Relaxed structures from a DFT study of an adlayer of SiH on Si-terminated tetragonal MoSi2(112)

They can include metastable forms and reference structures, such as a clean host or a free molecule. Learned potentials proposed many of the starting structures, and made any amorphous part.

A slab (H15Mo24Si75), relaxed in rev-vdW-DF2 with the first 48 atoms held:
114
Lattice="12.8556 0 0 -3.222 9.6417 0 0 0 25" pbc="T T F"
Si 3.178 3.18 6
Si 9.606 3.18 6
Si -0.039 6.394 6
Si 6.389 6.394 6
Si 3.172 9.608 6
Si 9.6 9.608 6
Si 5.609 2.397 6.673
Si 12.036 2.397 6.673
Si 2.392 5.611 6.673
Si 8.82 5.611 6.673
Si -0.825 8.825 6.673
Si 5.603 8.825 6.673
Mo 1.581 1.583 7.321
Mo 8.009 1.583 7.321
Mo 4.793 4.797 7.321
Mo 11.22 4.797 7.321
Mo 1.576 8.011 7.321
Mo 8.004 8.011 7.321
Si 3.982 0.769 7.968
Si 10.41 0.769 7.968
Si 0.765 3.983 7.968
Si 7.193 3.983 7.968
Si 3.977 7.197 7.968
Si 10.404 7.197 7.968
Si 3.196 3.199 8.641
Si 9.624 3.199 8.641
Si -0.02 6.413 8.641
Si 6.407 6.413 8.641
Si 3.191 9.627 8.641
Si 9.619 9.627 8.641
Mo 5.597 2.385 9.289
Mo 12.024 2.385 9.289
Mo 2.38 5.599 9.289
Mo 8.808 5.599 9.289
Mo -0.836 8.813 9.289
Mo 5.591 8.813 9.289
Si 1.57 1.571 9.937
Si 7.997 1.571 9.937
Si 4.781 4.785 9.937
Si 11.209 4.785 9.937
Si 1.564 7.999 9.937
Si 7.992 7.999 9.937
Si 4 0.787 10.609
Si 10.428 0.787 10.609
Si 0.784 4.001 10.609
Si 7.212 4.001 10.609
Si 3.995 7.215 10.609
Si 10.423 7.215 10.609
Mo 3.183 3.192 11.239
Mo 9.609 3.172 11.231
Mo -0.039 6.412 11.253
Mo 6.377 6.391 11.31
Mo 3.192 9.607 11.292
Mo 9.618 9.632 11.335
Si 5.637 8.749 11.845
Si 5.589 2.38 11.919
Si 2.367 5.615 11.926
Si 8.82 5.567 11.907
Si -0.82 8.838 11.931
Si 11.994 2.409 11.951
Si 8.034 1.692 12.531
Si 11.18 4.815 12.472
Si 1.601 1.609 12.565
Si 4.792 4.778 12.615
Si 1.606 8.054 12.622
Si 7.979 7.987 12.665
Mo 0.729 4.042 13.197
Mo 7.24 3.994 13.173
Mo -2.398 7.223 13.182
Mo 10.48 0.797 13.288
Mo 4.035 0.867 13.286
Mo 3.955 7.205 13.324
Si 3.078 3.201 13.737
Si 0.046 6.458 13.762
Si 9.567 9.444 13.906
Si 6.218 6.393 14.027
Si 5.04 9.43 14.063
Si 9.459 3.13 14.273
Si 8.495 5.921 14.386
Si 2.654 9.244 14.481
Si 6.221 2.111 14.604
Si -0.654 8.676 14.615
Si -0.537 2.254 14.696
Si -1.4 4.537 14.839
Si 2.638 5.371 14.768
Si 6.105 4.474 15.457
Si 10.335 6.423 15.614
Si 3.402 1.602 15.691
Si 1.16 0.872 15.776
Si 7.31 9.57 15.779
Si 4.154 7.33 15.969
H 8.137 8.335 16.089
Si 3.993 3.855 16.223
H 7.031 4.635 16.635
Si 0.159 7.643 16.633
Si 9.195 3.04 16.656
Si 1.233 5.537 16.726
Si 2.303 8.515 16.721
H 4.057 0.774 16.788
Si 7.324 1.656 16.776
Si 11.217 1.913 16.824
H 0.388 4.286 16.807
H 4.722 6.27 16.875
Si 5.266 9.231 16.884
H 0.653 0.223 17.036
H 10.264 6.967 17.005
H 9.182 4.323 17.433
H 3.942 4.115 17.707
H -0.548 7.965 17.924
H 6.453 1.945 17.966
H 2.015 5.588 18.008
H 2.525 9.266 17.998
H 12.008 1.962 18.1
H 5.479 8.84 18.325

A slab (H16Mo24Si76), relaxed in rev-vdW-DF2 with the first 48 atoms held:
116
Lattice="12.8556 0 0 -3.222 9.6417 0 0 0 25" pbc="T T F"
Si 3.178 3.18 6
Si 9.606 3.18 6
Si -0.039 6.394 6
Si 6.389 6.394 6
Si 3.172 9.608 6
Si 9.6 9.608 6
Si 5.609 2.397 6.673
Si 12.036 2.397 6.673
Si 2.392 5.611 6.673
Si 8.82 5.611 6.673
Si -0.825 8.825 6.673
Si 5.603 8.825 6.673
Mo 1.581 1.583 7.321
Mo 8.009 1.583 7.321
Mo 4.793 4.797 7.321
Mo 11.22 4.797 7.321
Mo 1.576 8.011 7.321
Mo 8.004 8.011 7.321
Si 3.982 0.769 7.968
Si 10.41 0.769 7.968
Si 0.765 3.983 7.968
Si 7.193 3.983 7.968
Si 3.977 7.197 7.968
Si 10.404 7.197 7.968
Si 3.196 3.199 8.641
Si 9.624 3.199 8.641
Si -0.02 6.413 8.641
Si 6.407 6.413 8.641
Si 3.191 9.627 8.641
Si 9.619 9.627 8.641
Mo 5.597 2.385 9.289
Mo 12.024 2.385 9.289
Mo 2.38 5.599 9.289
Mo 8.808 5.599 9.289
Mo -0.836 8.813 9.289
Mo 5.591 8.813 9.289
Si 1.57 1.571 9.937
Si 7.997 1.571 9.937
Si 4.781 4.785 9.937
Si 11.209 4.785 9.937
Si 1.564 7.999 9.937
Si 7.992 7.999 9.937
Si 4 0.787 10.609
Si 10.428 0.787 10.609
Si 0.784 4.001 10.609
Si 7.212 4.001 10.609
Si 3.995 7.215 10.609
Si 10.423 7.215 10.609
Mo 9.609 3.188 11.233
Mo 6.368 6.395 11.228
Mo 3.179 3.195 11.293
Mo -0.019 6.412 11.265
Mo 3.211 9.616 11.283
Mo 9.619 9.625 11.35
Si 5.66 8.766 11.813
Si 5.579 2.4 11.888
Si 12 2.431 11.917
Si 2.378 5.595 11.927
Si 8.836 5.589 11.863
Si -0.831 8.825 11.905
Si 8.056 1.76 12.508
Si 1.613 8.031 12.508
Si 1.614 1.597 12.576
Si 4.758 4.757 12.679
Si 7.956 7.991 12.71
Si 11.088 4.702 12.812
Mo 4.087 0.757 13.217
Mo 10.449 0.818 13.248
Mo 7.201 4.072 13.198
Mo 10.438 7.188 13.224
Mo 0.753 4.03 13.261
Mo 3.98 7.224 13.305
Si 6.308 6.383 13.721
Si -0.015 6.395 13.751
Si 3.069 3.185 13.919
Si 9.579 9.422 13.921
Si 4.882 9.523 13.961
Si 9.515 3.283 14.189
Si 6.277 1.793 14.359
Si 8.554 6.034 14.443
Si -0.501 8.67 14.548
Si -0.688 2.264 14.581
Si 2.51 8.997 14.561
Si 2.442 5.679 14.768
Si 3.144 1.441 15.464
Si 6.258 4.08 15.548
Si -0.546 4.424 15.551
Si 10.252 0.199 15.674
Si -1.93 6.33 15.688
Si 0.905 0.935 15.768
Si 5.012 7.103 15.757
Si 3.944 4.202 15.902
H 7.729 8.468 16.092
Si 7.291 6.673 16.346
Si 9.121 3.178 16.569
H 3.958 1.366 16.716
Si 7.114 2.004 16.689
H 6.889 5.025 16.709
Si -0.327 7.723 16.704
Si 11.132 2.085 16.834
H 0.333 4.287 16.785
H 4.391 6.175 16.814
H 9.955 6.153 16.831
Si 1.729 6.625 16.873
Si 2.687 8.732 16.89
Si 4.994 9.329 16.912
H 0.509 0.123 16.971
H 3.51 3.805 17.29
H 9.023 4.471 17.319
H 5.147 0.036 17.77
H 7.647 6.878 17.799
H 6.291 2.143 17.941
H -0.761 8.473 17.933
H 11.899 1.992 18.12
H 1.938 5.776 18.094
H 5.531 9.033 18.292

A slab (H16Mo24Si76), relaxed in rev-vdW-DF2 with the first 48 atoms held:
116
Lattice="12.8556 0 0 -3.222 9.6417 0 0 0 25" pbc="T T F"
Si 3.178 3.18 6
Si 9.606 3.18 6
Si -0.039 6.394 6
Si 6.389 6.394 6
Si 3.172 9.608 6
Si 9.6 9.608 6
Si 5.609 2.397 6.673
Si 12.036 2.397 6.673
Si 2.392 5.611 6.673
Si 8.82 5.611 6.673
Si -0.825 8.825 6.673
Si 5.603 8.825 6.673
Mo 1.581 1.583 7.321
Mo 8.009 1.583 7.321
Mo 4.793 4.797 7.321
Mo 11.22 4.797 7.321
Mo 1.576 8.011 7.321
Mo 8.004 8.011 7.321
Si 3.982 0.769 7.968
Si 10.41 0.769 7.968
Si 0.765 3.983 7.968
Si 7.193 3.983 7.968
Si 3.977 7.197 7.968
Si 10.404 7.197 7.968
Si 3.196 3.199 8.641
Si 9.624 3.199 8.641
Si -0.02 6.413 8.641
Si 6.407 6.413 8.641
Si 3.191 9.627 8.641
Si 9.619 9.627 8.641
Mo 5.597 2.385 9.289
Mo 12.024 2.385 9.289
Mo 2.38 5.599 9.289
Mo 8.808 5.599 9.289
Mo -0.836 8.813 9.289
Mo 5.591 8.813 9.289
Si 1.57 1.571 9.937
Si 7.997 1.571 9.937
Si 4.781 4.785 9.937
Si 11.209 4.785 9.937
Si 1.564 7.999 9.937
Si 7.992 7.999 9.937
Si 4 0.787 10.609
Si 10.428 0.787 10.609
Si 0.784 4.001 10.609
Si 7.212 4.001 10.609
Si 3.995 7.215 10.609
Si 10.423 7.215 10.609
Mo 3.17 3.187 11.237
Mo 9.617 3.181 11.253
Mo -0.002 6.407 11.302
Mo 6.372 6.387 11.284
Mo 3.198 9.629 11.286
Mo 9.62 9.631 11.347
Si 2.386 5.603 11.912
Si 8.807 5.566 11.917
Si -0.838 8.827 11.94
Si 5.652 8.758 11.853
Si 5.575 2.379 11.956
Si 11.985 2.382 11.96
Si 1.673 8.067 12.436
Si 8.025 1.745 12.511
Si 11.212 4.786 12.472
Si 1.601 1.601 12.557
Si 4.782 4.786 12.643
Si 7.966 7.963 12.659
Mo 7.193 4.056 13.236
Mo 10.451 7.181 13.174
Mo 4.001 0.773 13.332
Mo 10.43 0.778 13.256
Mo 0.74 4.059 13.275
Mo 3.964 7.19 13.311
Si 3.112 3.107 13.701
Si 6.298 6.427 13.844
Si 0.036 6.543 13.801
Si 9.481 9.431 13.94
Si 4.741 9.523 13.952
Si 9.433 3.119 14.281
Si 6.23 1.68 14.502
Si -0.709 2.288 14.62
Si 2.798 5.239 14.616
Si 8.571 6.148 14.602
Si 1.571 8.359 14.744
Si -0.969 8.833 14.682
Si 11.011 5.018 14.849
Si 6.059 3.984 15.479
Si 3.333 1.685 15.745
Si 7.283 9.466 15.729
Si 1.054 1.06 15.753
Si 0.433 4.575 15.781
Si 4.264 7.307 15.895
Si 3.86 3.949 16.288
Si 9.117 2.911 16.646
H 4.884 6.153 16.634
Si 7.932 7.311 16.568
H 0.67 3.409 16.739
H 6.881 4.271 16.704
Si 7.252 1.521 16.785
Si 11.157 1.824 16.783
H 3.951 0.864 16.852
H -2.404 7.419 16.923
Si 2.249 7.786 16.925
Si -1.029 7.977 16.916
Si 5.255 9.163 16.902
H 0.54 0.439 17.019
H 6.716 6.639 17.113
H 9.068 4.242 17.344
Si 0.525 6.315 17.332
H 3.78 4.268 17.761
H 8.788 7.481 17.783
H 6.311 1.747 17.937
H 2.185 8.961 17.86
H -0.887 8.989 18.011
H 11.914 1.913 18.078
H 5.526 8.825 18.348
H 0.448 5.732 18.716

A slab (H16Mo24Si76), relaxed in rev-vdW-DF2 with the first 48 atoms held:
116
Lattice="12.8556 0 0 -3.222 9.6417 0 0 0 25" pbc="T T F"
Si 3.178 3.18 6
Si 9.606 3.18 6
Si -0.039 6.394 6
Si 6.389 6.394 6
Si 3.172 9.608 6
Si 9.6 9.608 6
Si 5.609 2.397 6.673
Si 12.036 2.397 6.673
Si 2.392 5.611 6.673
Si 8.82 5.611 6.673
Si -0.825 8.825 6.673
Si 5.603 8.825 6.673
Mo 1.581 1.583 7.321
Mo 8.009 1.583 7.321
Mo 4.793 4.797 7.321
Mo 11.22 4.797 7.321
Mo 1.576 8.011 7.321
Mo 8.004 8.011 7.321
Si 3.982 0.769 7.968
Si 10.41 0.769 7.968
Si 0.765 3.983 7.968
Si 7.193 3.983 7.968
Si 3.977 7.197 7.968
Si 10.404 7.197 7.968
Si 3.196 3.199 8.641
Si 9.624 3.199 8.641
Si -0.02 6.413 8.641
Si 6.407 6.413 8.641
Si 3.191 9.627 8.641
Si 9.619 9.627 8.641
Mo 5.597 2.385 9.289
Mo 12.024 2.385 9.289
Mo 2.38 5.599 9.289
Mo 8.808 5.599 9.289
Mo -0.836 8.813 9.289
Mo 5.591 8.813 9.289
Si 1.57 1.571 9.937
Si 7.997 1.571 9.937
Si 4.781 4.785 9.937
Si 11.209 4.785 9.937
Si 1.564 7.999 9.937
Si 7.992 7.999 9.937
Si 4 0.787 10.609
Si 10.428 0.787 10.609
Si 0.784 4.001 10.609
Si 7.212 4.001 10.609
Si 3.995 7.215 10.609
Si 10.423 7.215 10.609
Mo 3.176 3.187 11.218
Mo 9.611 3.174 11.239
Mo 6.373 6.4 11.22
Mo -0.023 6.417 11.268
Mo 3.199 9.617 11.294
Mo 9.626 9.626 11.352
Si 5.651 8.757 11.815
Si 5.59 2.401 11.898
Si 12 2.429 11.921
Si 2.378 5.612 11.92
Si 8.842 5.578 11.86
Si -0.817 8.826 11.922
Si 8.03 1.75 12.533
Si 1.635 1.616 12.567
Si 1.615 8.046 12.581
Si 4.735 4.742 12.686
Si 7.994 7.995 12.659
Si 11.1 4.699 12.809
Mo 0.766 4.026 13.242
Mo 7.207 4.051 13.177
Mo 10.424 7.179 13.227
Mo 4.076 0.846 13.276
Mo 10.468 0.798 13.277
Mo 3.991 7.207 13.315
Si 3.124 3.232 13.749
Si 6.354 6.402 13.668
Si -0.005 6.426 13.768
Si 9.595 9.417 13.917
Si 4.923 9.5 13.966
Si 9.532 3.298 14.189
Si 6.284 1.976 14.541
Si 8.577 5.923 14.463
Si -0.606 2.242 14.577
Si -0.578 8.773 14.56
Si 2.586 9.105 14.559
Si 2.509 5.536 14.819
Si 5.991 4.375 15.405
Si -0.502 4.439 15.515
Si 3.304 1.643 15.642
Si 10.249 0.168 15.698
Si 1.057 0.933 15.742
Si -1.917 6.328 15.683
Si 5.034 6.831 15.714
Si 3.805 3.965 16.147
H 7.852 8.373 16.103
Si 7.335 6.801 16.288
Si 9.198 3.184 16.57
H 6.869 4.42 16.652
Si -0.345 7.762 16.677
H 3.974 0.955 16.805
Si 7.299 1.871 16.793
Si 11.216 2.062 16.794
H 0.371 4.286 16.753
H 9.967 6.12 16.82
Si 1.694 6.615 16.83
H 0.548 0.164 16.934
Si 2.794 8.654 16.859
H 4.379 6.293 16.971
Si 5.058 9.354 17.022
H 9.143 4.442 17.381
H 3.819 4.135 17.653
H 7.623 6.711 17.767
H 6.404 2.241 17.942
H -0.767 8.475 17.932
H 2.13 9.561 17.86
H 11.973 2.007 18.089
H 1.83 5.817 18.096
H 5.583 9.05 18.401

A slab (H17Mo24Si77), relaxed in rev-vdW-DF2 with the first 48 atoms held:
118
Lattice="12.8556 0 0 -3.222 9.6417 0 0 0 25" pbc="T T F"
Si 3.178 3.18 6
Si 9.606 3.18 6
Si -0.039 6.394 6
Si 6.389 6.394 6
Si 3.172 9.608 6
Si 9.6 9.608 6
Si 5.609 2.397 6.673
Si 12.036 2.397 6.673
Si 2.392 5.611 6.673
Si 8.82 5.611 6.673
Si -0.825 8.825 6.673
Si 5.603 8.825 6.673
Mo 1.581 1.583 7.321
Mo 8.009 1.583 7.321
Mo 4.793 4.797 7.321
Mo 11.22 4.797 7.321
Mo 1.576 8.011 7.321
Mo 8.004 8.011 7.321
Si 3.982 0.769 7.968
Si 10.41 0.769 7.968
Si 0.765 3.983 7.968
Si 7.193 3.983 7.968
Si 3.977 7.197 7.968
Si 10.404 7.197 7.968
Si 3.196 3.199 8.641
Si 9.624 3.199 8.641
Si -0.02 6.413 8.641
Si 6.407 6.413 8.641
Si 3.191 9.627 8.641
Si 9.619 9.627 8.641
Mo 5.597 2.385 9.289
Mo 12.024 2.385 9.289
Mo 2.38 5.599 9.289
Mo 8.808 5.599 9.289
Mo -0.836 8.813 9.289
Mo 5.591 8.813 9.289
Si 1.57 1.571 9.937
Si 7.997 1.571 9.937
Si 4.781 4.785 9.937
Si 11.209 4.785 9.937
Si 1.564 7.999 9.937
Si 7.992 7.999 9.937
Si 4 0.787 10.609
Si 10.428 0.787 10.609
Si 0.784 4.001 10.609
Si 7.212 4.001 10.609
Si 3.995 7.215 10.609
Si 10.423 7.215 10.609
Mo 6.367 6.396 11.231
Mo 3.167 3.184 11.32
Mo 9.618 3.201 11.258
Mo -0.024 6.389 11.305
Mo 3.204 9.609 11.296
Mo 9.614 9.635 11.351
Si 5.649 8.765 11.807
Si 5.586 2.395 11.878
Si 12.002 2.422 11.93
Si 2.385 5.576 11.936
Si 8.814 5.606 11.854
Si -0.835 8.829 11.904
Si 8.042 1.751 12.49
Si 1.622 8.012 12.515
Si 1.604 1.582 12.598
Si 4.795 4.79 12.639
Si 11.128 4.796 12.675
Si 7.944 7.994 12.678
Mo 4.096 0.746 13.234
Mo 10.408 0.82 13.239
Mo 7.215 4.067 13.187
Mo 10.418 7.241 13.229
Mo 3.982 7.207 13.321
Mo 0.758 4.003 13.442
Si 6.328 6.397 13.722
Si -0.024 6.386 13.806
Si 3.323 3.127 13.915
Si 9.476 9.466 13.917
Si 4.856 9.521 13.961
Si 9.495 3.303 14.204
Si 6.286 1.78 14.357
Si 8.564 5.99 14.43
Si 11.938 2.301 14.617
Si -0.508 8.624 14.572
Si 2.522 8.979 14.581
Si 2.42 5.73 14.812
Si 3.162 1.248 15.454
Si 6.337 4.078 15.537
Si -0.942 4.54 15.463
Si 10.193 0.076 15.639
Si 1.484 3.003 15.596
Si -2.075 6.548 15.725
Si 0.871 0.711 15.798
Si 5.025 7.073 15.776
Si 4.08 4.398 15.904
H 7.739 8.378 16.008
Si 7.304 6.612 16.343
Si 9.107 3.124 16.584
Si 7.072 2.004 16.686
H 6.946 5 16.743
Si -0.287 7.707 16.733
H 3.827 1.315 16.793
H -0.226 4.374 16.802
Si 11.038 1.901 16.854
H 4.434 6.115 16.86
H 9.836 6.45 16.904
Si 1.726 6.581 16.925
Si 2.675 8.694 16.914
Si 4.967 9.285 16.931
H 1.684 3.5 16.989
H 0.602 0.139 17.153
H 3.851 3.901 17.309
H 9.106 4.409 17.363
H 5.151 0.005 17.8
H 7.65 6.874 17.788
H 6.24 2.117 17.934
H -0.689 8.508 17.94
H 11.816 1.839 18.136
H 1.946 5.702 18.124
H 5.532 8.994 18.302

A slab (H17Mo24Si77), relaxed in rev-vdW-DF2 with the first 48 atoms held:
118
Lattice="12.8556 0 0 -3.222 9.6417 0 0 0 25" pbc="T T F"
Si 3.178 3.18 6
Si 9.606 3.18 6
Si -0.039 6.394 6
Si 6.389 6.394 6
Si 3.172 9.608 6
Si 9.6 9.608 6
Si 5.609 2.397 6.673
Si 12.036 2.397 6.673
Si 2.392 5.611 6.673
Si 8.82 5.611 6.673
Si -0.825 8.825 6.673
Si 5.603 8.825 6.673
Mo 1.581 1.583 7.321
Mo 8.009 1.583 7.321
Mo 4.793 4.797 7.321
Mo 11.22 4.797 7.321
Mo 1.576 8.011 7.321
Mo 8.004 8.011 7.321
Si 3.982 0.769 7.968
Si 10.41 0.769 7.968
Si 0.765 3.983 7.968
Si 7.193 3.983 7.968
Si 3.977 7.197 7.968
Si 10.404 7.197 7.968
Si 3.196 3.199 8.641
Si 9.624 3.199 8.641
Si -0.02 6.413 8.641
Si 6.407 6.413 8.641
Si 3.191 9.627 8.641
Si 9.619 9.627 8.641
Mo 5.597 2.385 9.289
Mo 12.024 2.385 9.289
Mo 2.38 5.599 9.289
Mo 8.808 5.599 9.289
Mo -0.836 8.813 9.289
Mo 5.591 8.813 9.289
Si 1.57 1.571 9.937
Si 7.997 1.571 9.937
Si 4.781 4.785 9.937
Si 11.209 4.785 9.937
Si 1.564 7.999 9.937
Si 7.992 7.999 9.937
Si 4 0.787 10.609
Si 10.428 0.787 10.609
Si 0.784 4.001 10.609
Si 7.212 4.001 10.609
Si 3.995 7.215 10.609
Si 10.423 7.215 10.609
Mo 3.187 9.607 11.236
Mo 3.197 3.185 11.342
Mo 9.622 3.183 11.279
Mo -0.042 6.416 11.275
Mo 6.391 6.406 11.297
Mo 9.591 9.605 11.263
Si 8.742 5.668 11.779
Si 5.598 2.347 11.909
Si 2.403 5.596 11.929
Si -0.852 8.849 11.889
Si 5.56 8.808 11.935
Si 12.01 2.337 12.019
Si 8.034 1.583 12.513
Si -1.457 4.697 12.457
Si 1.629 8.048 12.495
Si 7.989 8.088 12.537
Si 4.829 4.808 12.58
Si 1.512 1.541 12.707
Mo 4.035 0.745 13.241
Mo 7.233 3.92 13.201
Mo 0.864 4.103 13.276
Mo 3.972 7.264 13.263
Mo 10.392 7.254 13.284
Mo 10.4 0.774 13.362
Si 9.537 4.887 13.841
Si -0.016 6.406 13.771
Si 6.464 6.382 13.835
Si 3.253 3.115 13.931
Si -3.173 9.638 13.916
Si 6.139 1.926 14.513
Si 9.125 2.709 14.531
Si 2.544 9.06 14.527
Si 4.986 9.405 14.533
Si -0.508 8.609 14.592
Si 2.35 5.795 14.685
Si 8.485 7.264 14.947
Si 11.631 2.042 15.276
Si -0.806 4.316 15.308
Si 6.354 4.497 15.439
Si 2.994 1.234 15.459
Si 1.302 2.95 15.461
Si 4.714 6.392 15.472
Si 7.305 9.095 15.65
Si -1.976 6.307 15.711
Si 4.112 4.13 15.871
H 8.245 6.203 15.985
Si 0.745 0.704 16.097
H 6.313 8.027 16.121
H -0.093 4.426 16.661
H 7.028 4.891 16.722
Si -0.376 7.614 16.74
H 3.712 1.415 16.757
H 1.771 3.517 16.765
H 9.985 5.819 16.819
Si 6.76 1.966 16.898
Si 8.944 2.748 16.906
Si 1.633 6.45 16.855
H 4.753 6.951 16.86
Si 2.427 8.602 16.863
Si 4.515 9.507 16.934
Si 10.624 1.157 17.218
H 3.885 3.861 17.322
H 9.358 4.064 17.506
H 0.808 0.73 17.607
H 1.487 9.475 17.643
H 5.825 2.316 18.02
H 1.972 5.592 18.037
H -0.808 8.327 17.99
H 5.372 9.097 18.102
H 11.311 1.039 18.542

A slab (H17Mo24Si77), relaxed in rev-vdW-DF2 with the first 48 atoms held:
118
Lattice="12.8556 0 0 -3.222 9.6417 0 0 0 25" pbc="T T F"
Si 3.178 3.18 6
Si 9.606 3.18 6
Si -0.039 6.394 6
Si 6.389 6.394 6
Si 3.172 9.608 6
Si 9.6 9.608 6
Si 5.609 2.397 6.673
Si 12.036 2.397 6.673
Si 2.392 5.611 6.673
Si 8.82 5.611 6.673
Si -0.825 8.825 6.673
Si 5.603 8.825 6.673
Mo 1.581 1.583 7.321
Mo 8.009 1.583 7.321
Mo 4.793 4.797 7.321
Mo 11.22 4.797 7.321
Mo 1.576 8.011 7.321
Mo 8.004 8.011 7.321
Si 3.982 0.769 7.968
Si 10.41 0.769 7.968
Si 0.765 3.983 7.968
Si 7.193 3.983 7.968
Si 3.977 7.197 7.968
Si 10.404 7.197 7.968
Si 3.196 3.199 8.641
Si 9.624 3.199 8.641
Si -0.02 6.413 8.641
Si 6.407 6.413 8.641
Si 3.191 9.627 8.641
Si 9.619 9.627 8.641
Mo 5.597 2.385 9.289
Mo 12.024 2.385 9.289
Mo 2.38 5.599 9.289
Mo 8.808 5.599 9.289
Mo -0.836 8.813 9.289
Mo 5.591 8.813 9.289
Si 1.57 1.571 9.937
Si 7.997 1.571 9.937
Si 4.781 4.785 9.937
Si 11.209 4.785 9.937
Si 1.564 7.999 9.937
Si 7.992 7.999 9.937
Si 4 0.787 10.609
Si 10.428 0.787 10.609
Si 0.784 4.001 10.609
Si 7.212 4.001 10.609
Si 3.995 7.215 10.609
Si 10.423 7.215 10.609
Mo 3.176 3.181 11.233
Mo 6.387 6.393 11.212
Mo 9.618 3.18 11.269
Mo -0.038 6.417 11.292
Mo 3.187 9.618 11.261
Mo 9.606 9.598 11.26
Si 5.636 8.774 11.83
Si 5.597 2.402 11.893
Si 12.031 2.43 11.898
Si 2.404 5.611 11.909
Si 8.851 5.613 11.943
Si -0.826 8.824 11.922
Si 8.016 1.667 12.539
Si 1.651 8.048 12.575
Si 1.619 1.536 12.667
Si 4.758 4.77 12.682
Si 11.202 4.764 12.736
Si 7.974 7.981 12.707
Mo 10.436 0.825 13.217
Mo 7.228 4.031 13.18
Mo 0.809 4.055 13.242
Mo 4.082 0.836 13.266
Mo 4.015 7.242 13.269
Mo -2.37 7.181 13.405
Si 6.494 6.395 13.69
Si 9.509 9.543 13.731
Si 9.658 3.212 13.848
Si 3.16 3.251 13.77
Si 0.057 6.392 13.798
Si 5.133 9.373 14.134
Si 6.336 2.043 14.547
Si -0.089 2.071 14.542
Si 2.754 9.217 14.525
Si -0.137 8.636 14.603
Si 2.561 5.66 14.803
Si 8.774 5.44 14.887
Si 5.954 4.49 15.346
Si 3.336 1.649 15.633
Si -0.287 4.22 15.624
Si 5.126 6.93 15.601
Si 10.235 0.61 15.724
Si -2.472 8.537 15.689
Si -1.64 6.13 15.849
Si 3.794 4.019 16.092
H 7.653 8.725 16.068
Si 7.412 7.064 16.21
Si 1.154 1.122 16.33
H 6.743 4.672 16.641
H 4.315 1.23 16.697
Si 11.009 2.666 16.721
H 0.752 4.168 16.736
Si 7.296 2.223 16.799
Si 8.982 3.886 16.783
Si -0.079 7.69 16.764
H 9.482 7.923 16.751
H 4.444 6.458 16.877
Si 2.006 6.692 16.917
Si 2.94 8.828 16.866
Si 8.322 0.123 17.108
H 10.413 5.927 17.117
H 3.854 4.124 17.602
H 7.478 7.001 17.722
H 5.369 0.041 17.816
H 0.979 1.332 17.809
H 6.305 2.48 17.9
H -0.525 8.499 17.954
H 11.588 2.453 18.098
H 8.851 4.547 18.137
H 2.242 5.878 18.156
H 5.702 9.483 18.46

A slab (H17Mo24Si77), relaxed in rev-vdW-DF2 with the first 48 atoms held:
118
Lattice="12.8556 0 0 -3.222 9.6417 0 0 0 25" pbc="T T F"
Si 3.178 3.18 6
Si 9.606 3.18 6
Si -0.039 6.394 6
Si 6.389 6.394 6
Si 3.172 9.608 6
Si 9.6 9.608 6
Si 5.609 2.397 6.673
Si 12.036 2.397 6.673
Si 2.392 5.611 6.673
Si 8.82 5.611 6.673
Si -0.825 8.825 6.673
Si 5.603 8.825 6.673
Mo 1.581 1.583 7.321
Mo 8.009 1.583 7.321
Mo 4.793 4.797 7.321
Mo 11.22 4.797 7.321
Mo 1.576 8.011 7.321
Mo 8.004 8.011 7.321
Si 3.982 0.769 7.968
Si 10.41 0.769 7.968
Si 0.765 3.983 7.968
Si 7.193 3.983 7.968
Si 3.977 7.197 7.968
Si 10.404 7.197 7.968
Si 3.196 3.199 8.641
Si 9.624 3.199 8.641
Si -0.02 6.413 8.641
Si 6.407 6.413 8.641
Si 3.191 9.627 8.641
Si 9.619 9.627 8.641
Mo 5.597 2.385 9.289
Mo 12.024 2.385 9.289
Mo 2.38 5.599 9.289
Mo 8.808 5.599 9.289
Mo -0.836 8.813 9.289
Mo 5.591 8.813 9.289
Si 1.57 1.571 9.937
Si 7.997 1.571 9.937
Si 4.781 4.785 9.937
Si 11.209 4.785 9.937
Si 1.564 7.999 9.937
Si 7.992 7.999 9.937
Si 4 0.787 10.609
Si 10.428 0.787 10.609
Si 0.784 4.001 10.609
Si 7.212 4.001 10.609
Si 3.995 7.215 10.609
Si 10.423 7.215 10.609
Mo 3.172 3.174 11.236
Mo 6.38 6.403 11.239
Mo 9.623 3.202 11.295
Mo -0.042 6.414 11.291
Mo 3.211 9.612 11.289
Mo 9.598 9.588 11.273
Si 5.665 8.774 11.82
Si 5.596 2.38 11.893
Si 2.386 5.585 11.896
Si 8.821 5.592 11.91
Si -0.837 8.842 11.909
Si 12.009 2.381 11.958
Si 8.011 1.74 12.514
Si 1.64 8.034 12.516
Si 11.245 4.767 12.577
Si 1.581 1.522 12.695
Si 4.744 4.745 12.653
Si 8.002 8.051 12.695
Mo 0.807 4.02 13.245
Mo 7.183 4.045 13.212
Mo 4.084 0.805 13.256
Mo 10.437 0.82 13.293
Mo 3.983 7.19 13.3
Mo 10.43 7.238 13.394
Si 3.159 3.122 13.727
Si 6.321 6.418 13.685
Si 0.01 0.012 13.847
Si 0.01 6.391 13.764
Si 4.886 9.512 13.964
Si 9.414 3.273 14.377
Si 6.219 1.938 14.542
Si 8.474 5.96 14.51
Si 2.578 9.043 14.538
Si 2.723 5.298 14.611
Si -0.221 8.599 14.585
Si -0.533 2.233 14.784
Si 10.846 5.221 15.184
Si 5.956 4.319 15.452
Si 3.201 1.576 15.634
Si 10.068 0.116 15.69
Si 0.289 4.652 15.696
Si 4.918 6.834 15.75
Si -2.544 8.143 15.897
H 7.506 8.331 16.091
Si 0.989 0.921 16.187
Si 3.769 3.899 16.209
Si 7.198 6.687 16.362
H 10.172 5.586 16.501
H 4.165 1.059 16.667
Si 8.982 3.034 16.741
H 6.826 4.374 16.71
Si 7.084 1.697 16.821
Si 11.009 1.93 16.843
H 0.493 3.667 16.848
H 9.219 7.654 16.821
Si 2.582 8.387 16.783
H 4.244 6.163 16.927
Si -0.472 8.056 16.909
Si 1.228 6.441 17.009
Si 4.852 9.171 16.981
H 8.922 4.233 17.642
H 0.87 1.164 17.672
H 3.751 4.108 17.709
H 1.955 9.308 17.797
H 6.135 2.046 17.933
H 7.414 6.622 17.853
H -0.399 9.15 17.93
H 11.633 1.758 18.197
H 5.425 8.851 18.338
H 1.468 5.831 18.365
